Relaxed structures from a DFT study of the reaction P(SiH3)3(g) → P(SiH3)2* + SiH3* (dissociative adsorption; the two halves go to the two atoms of one dimer) at whichever two nearby dimer atoms give the lowest path (bare Si and bare Si) on clean Si(001)-2×1

They can include metastable forms and reference structures, such as a clean host or a free molecule. Learned potentials proposed many of the starting structures, and made any amorphous part.

A slab (H41PSi115), relaxed in r2SCAN+rVV10 with the first 64 atoms held:
157
Lattice="15.3748 0 0 0 15.3748 0 0 0 27.5" pbc="T T F"
H 1.922 0.789 6
H 5.766 0.789 6
H 9.609 0.789 6
H 13.453 0.789 6
H 1.922 3.055 6
H 5.766 3.055 6
H 9.609 3.055 6
H 13.453 3.055 6
H 1.922 4.633 6
H 5.766 4.633 6
H 9.609 4.633 6
H 13.453 4.633 6
H 1.922 6.899 6
H 5.766 6.899 6
H 9.609 6.899 6
H 13.453 6.899 6
H 1.922 8.476 6
H 5.766 8.476 6
H 9.609 8.476 6
H 13.453 8.476 6
H 1.922 10.742 6
H 5.766 10.742 6
H 9.609 10.742 6
H 13.453 10.742 6
H 1.922 12.32 6
H 5.766 12.32 6
H 9.609 12.32 6
H 13.453 12.32 6
H 1.922 14.586 6
H 5.766 14.586 6
H 9.609 14.586 6
H 13.453 14.586 6
Si 1.922 1.922 6.968
Si 5.766 1.922 6.968
Si 9.609 1.922 6.968
Si 13.453 1.922 6.968
Si 1.922 5.766 6.968
Si 5.766 5.766 6.968
Si 9.609 5.766 6.968
Si 13.453 5.766 6.968
Si 1.922 9.609 6.968
Si 5.766 9.609 6.968
Si 9.609 9.609 6.968
Si 13.453 9.609 6.968
Si 1.922 13.453 6.968
Si 5.766 13.453 6.968
Si 9.609 13.453 6.968
Si 13.453 13.453 6.968
Si 0 1.922 8.327
Si 3.844 1.922 8.327
Si 7.687 1.922 8.327
Si 11.531 1.922 8.327
Si 0 5.766 8.327
Si 3.844 5.766 8.327
Si 7.687 5.766 8.327
Si 11.531 5.766 8.327
Si 0 9.609 8.327
Si 3.844 9.609 8.327
Si 7.687 9.609 8.327
Si 11.531 9.609 8.327
Si 0 13.453 8.327
Si 3.844 13.453 8.327
Si 7.687 13.453 8.327
Si 11.531 13.453 8.327
Si 3.864 -0.001 9.692
Si 15.308 -0.001 9.683
Si 3.904 3.843 9.684
Si 7.669 3.843 9.686
Si 11.58 3.847 9.694
Si 15.35 3.842 9.684
Si 3.861 7.686 9.683
Si 7.634 7.688 9.676
Si 11.566 7.683 9.672
Si 15.315 7.687 9.678
Si 3.903 11.535 9.677
Si 7.674 11.535 9.682
Si 11.596 11.534 9.681
Si 15.357 11.533 9.683
Si 7.627 15.373 9.69
Si 11.537 15.372 9.693
Si 1.889 -0.001 10.941
Si 1.945 3.839 10.935
Si 1.892 7.688 10.939
Si 9.6 7.68 10.915
Si 1.951 11.534 10.937
Si 9.64 11.542 10.939
Si 9.621 3.851 10.966
Si 9.571 15.362 10.969
Si 5.794 3.838 11.143
Si 13.475 3.846 11.146
Si 5.745 7.685 11.129
Si 13.436 7.685 11.138
Si 5.79 11.546 11.128
Si 13.484 11.529 11.141
Si 13.42 15.372 11.142
Si 5.744 15.371 11.156
Si 9.687 9.6 12.206
Si 1.92 1.921 12.268
Si 9.605 1.92 12.284
Si 1.914 5.76 12.257
Si 9.628 5.788 12.273
Si 1.925 9.614 12.263
Si 9.606 13.438 12.31
Si 1.92 13.453 12.269
Si 13.451 1.919 12.549
Si 5.759 5.768 12.544
Si 5.756 9.618 12.512
Si 13.457 9.605 12.543
Si 13.445 13.45 12.549
Si 5.768 1.922 12.565
Si 13.449 5.768 12.554
Si 5.773 13.447 12.571
Si 7.842 9.596 13.645
Si 0.103 1.815 13.803
Si 7.795 1.804 13.829
Si 3.732 2.033 13.808
Si 11.426 2.008 13.806
Si 3.726 5.655 13.778
Si 11.408 5.724 13.788
Si 7.792 5.823 13.799
Si 0.107 5.878 13.804
Si 0.11 9.496 13.799
Si 3.741 9.726 13.786
Si 11.424 9.677 13.77
Si 3.733 13.348 13.807
Si 11.435 13.315 13.832
Si 0.099 13.561 13.798
Si 7.799 13.531 13.852
Si 2.842 0.003 14.54
Si 0.986 3.847 14.535
Si 2.88 7.692 14.539
Si 0.977 11.53 14.528
Si 8.722 3.816 14.555
Si 10.559 15.346 14.552
Si 8.695 11.518 14.685
Si 10.91 7.708 14.97
Si 8.492 7.764 14.981
Si 10.936 3.864 15.212
Si 0.617 -0.001 15.263
Si 3.212 3.855 15.26
Si 0.646 7.69 15.271
Si 3.201 11.53 15.255
Si 10.996 11.477 15.29
Si 8.336 15.363 15.268
H 5.832 10.299 16.024
H 4.797 7.733 16.22
H 8.058 11.113 16.426
H 6.006 5.669 16.615
Si 6.971 10.14 16.961
Si 5.793 7.052 17.111
Si 11.922 7.679 17.094
P 7.802 8.07 17.147
H 12.823 6.499 17.157
H 12.731 8.913 17.268
H 10.932 7.589 18.197
H 6.633 10.694 18.295
H 5.24 7.029 18.486

A slab (H41PSi115), relaxed in r2SCAN+rVV10 with the first 64 atoms held:
157
Lattice="15.3748 0 0 0 15.3748 0 0 0 27.5" pbc="T T F"
H 1.922 0.789 6
H 5.766 0.789 6
H 9.609 0.789 6
H 13.453 0.789 6
H 1.922 3.055 6
H 5.766 3.055 6
H 9.609 3.055 6
H 13.453 3.055 6
H 1.922 4.633 6
H 5.766 4.633 6
H 9.609 4.633 6
H 13.453 4.633 6
H 1.922 6.899 6
H 5.766 6.899 6
H 9.609 6.899 6
H 13.453 6.899 6
H 1.922 8.476 6
H 5.766 8.476 6
H 9.609 8.476 6
H 13.453 8.476 6
H 1.922 10.742 6
H 5.766 10.742 6
H 9.609 10.742 6
H 13.453 10.742 6
H 1.922 12.32 6
H 5.766 12.32 6
H 9.609 12.32 6
H 13.453 12.32 6
H 1.922 14.586 6
H 5.766 14.586 6
H 9.609 14.586 6
H 13.453 14.586 6
Si 1.922 1.922 6.968
Si 5.766 1.922 6.968
Si 9.609 1.922 6.968
Si 13.453 1.922 6.968
Si 1.922 5.766 6.968
Si 5.766 5.766 6.968
Si 9.609 5.766 6.968
Si 13.453 5.766 6.968
Si 1.922 9.609 6.968
Si 5.766 9.609 6.968
Si 9.609 9.609 6.968
Si 13.453 9.609 6.968
Si 1.922 13.453 6.968
Si 5.766 13.453 6.968
Si 9.609 13.453 6.968
Si 13.453 13.453 6.968
Si 0 1.922 8.327
Si 3.844 1.922 8.327
Si 7.687 1.922 8.327
Si 11.531 1.922 8.327
Si 0 5.766 8.327
Si 3.844 5.766 8.327
Si 7.687 5.766 8.327
Si 11.531 5.766 8.327
Si 0 9.609 8.327
Si 3.844 9.609 8.327
Si 7.687 9.609 8.327
Si 11.531 9.609 8.327
Si 0 13.453 8.327
Si 3.844 13.453 8.327
Si 7.687 13.453 8.327
Si 11.531 13.453 8.327
Si 3.861 0 9.688
Si 7.623 0 9.683
Si 11.543 -0.001 9.688
Si 15.312 0 9.682
Si 3.902 3.842 9.679
Si 7.673 3.843 9.686
Si 11.587 3.845 9.691
Si 15.349 3.841 9.684
Si 3.86 7.688 9.684
Si 7.631 7.688 9.677
Si 11.562 7.687 9.677
Si 15.313 7.688 9.68
Si 3.902 11.533 9.679
Si 7.673 11.533 9.684
Si 11.591 11.53 9.688
Si 15.357 11.531 9.688
Si 1.944 3.835 10.933
Si 1.891 7.688 10.94
Si 9.593 7.685 10.921
Si 1.952 11.528 10.944
Si 1.891 15.372 10.943
Si 9.573 15.372 10.947
Si 9.632 3.851 10.96
Si 9.634 11.529 10.952
Si 5.739 0.001 11.146
Si 13.425 0 11.141
Si 5.792 3.837 11.131
Si 5.745 7.689 11.131
Si 13.433 7.687 11.143
Si 5.791 11.541 11.129
Si 13.482 11.527 11.149
Si 13.476 3.848 11.151
Si 1.913 5.756 12.25
Si 9.652 9.594 12.246
Si 1.925 1.92 12.27
Si 9.607 1.919 12.277
Si 9.645 5.786 12.265
Si 1.927 9.607 12.274
Si 1.928 13.45 12.271
Si 9.61 13.452 12.283
Si 5.756 5.762 12.528
Si 5.757 9.619 12.527
Si 5.767 1.925 12.555
Si 13.454 1.918 12.552
Si 13.45 5.77 12.561
Si 13.457 9.604 12.559
Si 5.77 13.452 12.555
Si 13.458 13.456 12.55
Si 7.805 9.585 13.731
Si 0.108 1.809 13.804
Si 7.791 1.809 13.816
Si 3.741 2.033 13.808
Si 11.426 2.016 13.809
Si 3.724 5.651 13.762
Si 11.412 5.727 13.805
Si 7.796 5.809 13.756
Si 0.113 5.878 13.802
Si 0.114 9.49 13.815
Si 3.746 9.722 13.798
Si 11.414 9.664 13.785
Si 3.744 13.347 13.808
Si 11.435 13.354 13.811
Si 0.112 13.555 13.804
Si 7.791 13.567 13.824
Si 2.859 0.002 14.54
Si 0.987 3.844 14.526
Si 8.719 3.815 14.542
Si 0.994 11.523 14.537
Si 8.738 11.566 14.544
Si 2.898 7.684 14.553
Si 10.533 15.37 14.553
Si 8.461 7.703 15.009
Si 10.872 7.704 14.99
Si 10.929 3.864 15.22
Si 10.959 11.511 15.235
Si 8.304 0.003 15.278
Si 3.211 3.858 15.25
Si 0.658 7.679 15.279
Si 3.22 11.529 15.263
Si 0.637 15.371 15.261
H 5.884 5.425 16.262
H 4.744 7.564 16.26
H 6.014 10.107 16.356
Si 5.74 6.708 16.996
P 7.766 7.648 17.175
Si 11.631 7.799 17.204
H 13.092 8.079 17.196
H 8.18 10.689 17.252
Si 7.026 9.758 17.389
H 11.382 6.514 17.903
H 10.931 8.894 17.923
H 5.207 6.46 18.357
H 6.424 9.906 18.737
